Relaxed point defects in Zr2CdN (P63/mmc)

Each is one defect in a periodic cell, named by the atoms that it adds and removes. Nearby atoms may have rearranged, and its site needn't be the most stable one. Unless it was free, the lattice is the bulk crystal's, which may come from another functional.

One N vacancy (Cd18N17Zr36), relaxed in r2SCAN:
71
Lattice="-9.9293 0 0 4.9647 -8.5991 0 0 0 14.7964" pbc="T T T"
N -3.299 -5.715 0
N 3.299 -5.715 0
N -4.965 -2.866 0.011
N -1.665 -2.884 0
N 1.665 -2.884 0
N -6.599 0 0
N -3.33 0 0
Zr -3.267 -7.619 1.228
Zr 0 -7.639 1.202
Zr 3.267 -7.619 1.228
Zr -4.965 -4.803 1.204
Zr -1.651 -4.779 1.202
Zr 1.651 -4.779 1.202
Zr 0 -1.961 1.228
Zr -6.642 -1.898 1.204
Zr -3.288 -1.898 1.204
Cd -4.965 -6.682 3.706
Cd -1.644 -6.682 3.701
Cd 1.644 -6.682 3.701
Cd -6.627 -3.826 3.69
Cd -3.303 -3.826 3.69
Cd 0 -3.835 3.701
Cd -8.269 -0.958 3.706
Cd -1.66 -0.958 3.706
Cd -4.965 -0.947 3.69
Zr -3.309 -7.643 6.193
Zr 0 -7.645 6.188
Zr 3.309 -7.643 6.193
Zr -4.965 -4.777 6.189
Zr -1.656 -4.777 6.188
Zr 1.656 -4.777 6.188
Zr -6.619 -1.911 6.189
Zr -3.31 -1.911 6.189
Zr 0 -1.912 6.193
N -3.309 -5.732 7.398
N 0 -5.733 7.398
N 3.309 -5.732 7.398
N -4.965 -2.866 7.398
N -1.655 -2.867 7.398
N 1.655 -2.867 7.398
N -6.618 0 7.398
N -3.311 0 7.398
N 0 0 7.398
Zr -4.965 -6.687 8.603
Zr -1.655 -6.688 8.607
Zr 1.655 -6.688 8.607
Zr -6.621 -3.822 8.608
Zr -3.309 -3.822 8.608
Zr 0 -3.822 8.607
Zr -8.274 -0.956 8.603
Zr -4.965 -0.954 8.608
Zr -1.656 -0.956 8.603
Cd 0 -7.652 11.106
Cd -3.305 -7.641 11.09
Cd 3.305 -7.641 11.09
Cd -4.965 -4.764 11.096
Cd -1.662 -4.773 11.106
Cd 1.662 -4.773 11.106
Cd -6.608 -1.917 11.096
Cd -3.321 -1.917 11.096
Cd 0 -1.917 11.09
Zr -1.677 -6.701 13.592
Zr 1.677 -6.701 13.592
Zr -4.965 -6.638 13.568
Zr -6.616 -3.82 13.594
Zr -3.313 -3.82 13.594
Zr 0 -3.796 13.592
Zr -8.231 -0.98 13.568
Zr -4.965 -0.96 13.594
Zr -1.698 -0.98 13.568
N 0 -5.733 14.785
